Relaxed point defects in GaAlO3 (R32)

Each is one defect in a periodic cell, named by the atoms that it adds and removes. Nearby atoms may have rearranged, and its site needn't be the most stable one. Unless it was free, the lattice is the bulk crystal's, which may come from another functional.

One O vacancy (Al24Ga24O71), relaxed in r2SCAN:
119
Lattice="0 5.6303 -8.8078 -9.752 -8.4454 13.2118 2.438 7.0379 8.8078" pbc="T T T"
Ga 0.002 5.635 -7.434
O -0.776 4.156 -4.409
Al 0.003 5.639 -3.564
Ga 0.009 2.824 -3.023
O -3.876 1.413 -2.199
O -1.716 2.648 -2.214
O -1.442 5.631 -2.201
O 0.71 6.867 -2.2
Ga -2.426 4.22 -1.391
Ga 0.009 8.434 -1.381
Al -2.413 1.392 -0.862
Al 0.002 5.621 -0.839
O -3.34 0.012 0.004
O -0.769 1.333 -0.004
O -3.165 2.879 -0.018
O -0.904 4.224 0
O -0.778 7.105 0.006
O 1.541 8.442 0.008
O 1.663 11.329 -0.001
Al 0.005 2.812 0.841
Ga -4.891 -0.002 1.384
Ga -2.43 4.234 1.38
Ga -0.007 8.445 1.38
O -3.881 -1.399 2.201
O -1.73 -0.162 2.193
O -6.61 -0.105 2.203
O -4.218 1.613 2.202
O -1.46 2.816 2.203
O -4.217 4.022 2.203
O 0.698 4.064 2.192
O -1.731 5.795 2.212
O 0.997 7.04 2.21
O 0.712 10.018 2.204
Ga -2.431 1.398 3.024
Ga 0.003 5.625 3.028
Al -2.442 -1.409 3.561
Al -7.329 -1.336 3.569
Al -4.785 2.819 3.645
Al 0.006 2.817 3.563
Al -2.441 7.043 3.565
O -8.209 -2.806 4.392
O -3.341 -2.81 4.404
O -5.65 -1.463 4.396
O -3.217 0.085 4.39
O -5.751 1.443 4.388
O -0.904 1.408 4.405
O -3.167 2.754 4.423
O -0.771 4.297 4.408
O -3.34 5.624 4.403
O 1.544 5.617 4.414
O -0.775 6.97 4.406
O 1.668 8.515 4.398
Al -4.882 0.006 5.248
Al 0 8.45 5.237
Al -2.417 4.24 5.266
Ga -4.89 -2.807 5.785
Ga -2.426 1.411 5.795
Ga 0.022 5.625 5.78
O -6.607 -2.962 6.611
O -9.054 -1.25 6.616
O -4.152 -1.244 6.608
O -6.306 0.001 6.605
O -4.152 1.247 6.603
O -1.717 2.984 6.618
O -3.877 4.224 6.605
O 1.005 4.21 6.61
O -1.711 5.469 6.608
O 0.727 7.199 6.606
Ga -4.891 2.809 7.428
Ga -2.429 7.036 7.426
Ga -7.336 -1.385 7.491
Al -7.319 -4.214 7.952
Al -4.881 -0.003 7.964
Al -2.439 4.219 7.974
O -5.658 -4.264 8.832
O -8.09 -2.76 8.808
O -5.75 -1.441 8.823
O -8.099 -0.076 8.776
O -3.217 -0.081 8.822
O -5.646 1.465 8.814
O -3.34 2.815 8.81
O -5.652 4.148 8.808
O -0.775 4.154 8.813
O -3.213 5.714 8.805
Al -4.783 -2.816 9.567
Al -7.323 1.334 9.641
Al -0.003 5.631 9.649
Al -2.445 1.411 9.653
Al -4.884 5.636 9.651
Ga -4.886 2.82 10.186
Ga -7.201 -1.654 10.382
O -8.75 -7.032 11.004
O -9.042 -4.053 11.009
O -6.608 0.104 11.009
O -3.881 1.408 11.014
O -6.593 2.623 11.016
O -1.73 2.656 11.013
O -4.162 4.411 11
Ga -7.202 -3.979 11.642
Ga -4.89 0.007 11.83
Ga -2.454 4.233 11.835
Al -7.322 1.399 12.369
O -8.1 -5.555 13.242
O -8.09 -2.871 13.212
O -5.658 -1.364 13.188
O -5.649 1.327 13.215
O -3.217 2.892 13.212
Al -4.883 2.831 14.048
Al -7.318 -1.414 14.068
Ga -7.336 -4.245 14.53
Ga -4.872 0.012 14.598
O -6.607 -2.666 15.408
O -6.591 -0.171 15.408
O -4.149 1.582 15.418
O -6.316 2.809 15.403
Ga -7.318 1.403 16.237
Al -7.32 -1.423 16.779
O -5.771 1.409 17.606
Ga -7.294 -1.418 20.638
